Relaxed crystal structures

ZrVP (Pnma), relaxed in r2SCAN:
{"group": "Pnma", "cell": {"a": 6.611, "b": 3.51, "c": 7.901}, "sites": [["Zr", "4c", 0.0407, 0.25, 0.6691], ["V", "4c", 0.1282, 0.25, 0.057], ["P", "4c", 0.7612, 0.25, 0.1367]]}

Zr2B2P (P-6m2), relaxed in r2SCAN:
{"group": "P-6m2", "cell": {"a": 3.329, "c": 7.012}, "sites": [["Zr", "2g", 0, 0, 0.2558], ["P", "1c", "1/3", "2/3", 0], ["B", "1d", "1/3", "2/3", 0.5], ["B", "1f", "2/3", "1/3", 0.5]]}

TiP2 (Pnma), no spin, relaxed in r2SCAN:
{"group": "Pnma", "cell": {"a": 6.158, "b": 3.351, "c": 8.268}, "sites": [["Ti", "4c", 0.2329, 0.25, 0.166], ["P", "4c", 0.0884, 0.25, 0.8624], ["P", "4c", 0.1208, 0.25, 0.46]]}

TiP (P63/mmc), no spin, relaxed in r2SCAN:
{"group": "P6_3/mmc", "cell": {"a": 3.498, "c": 11.677}, "sites": [["Ti", "4f", "1/3", "2/3", 0.1165], ["P", "2a", 0, 0, 0], ["P", "2d", "1/3", "2/3", 0.75]]}

ZrMoP4 (Cm), relaxed in r2SCAN:
{"group": "Cm", "cell": {"a": 8.847, "b": 3.282, "c": 7.723, "beta": 118.56}, "sites": [["Zr", "2a", 0.157, 0, 0.197], ["Mo", "2a", 0.84, 0, 0.7916], ["P", "2a", 0.3851, 0, 0.0629], ["P", "2a", 0.5936, 0, 0.8886], ["P", "2a", 0.1407, 0, 0.5377], ["P", "2a", 0.8758, 0, 0.4888]]}

ZrV3P2 (Pmn21), no spin, relaxed in r2SCAN:
{"group": "Pmn2_1", "cell": {"a": 3.382, "b": 6.414, "c": 7.714}, "sites": [["Zr", "2a", 0, 0.7857, 0.668], ["V", "2a", 0, 0.288, 0.8306], ["V", "2a", 0, 0.8821, 0.0586], ["V", "2a", 0, 0.3864, 0.4452], ["P", "2a", 0, 0.5236, 0.1487], ["P", "2a", 0, -0.0024, 0.3625]]}
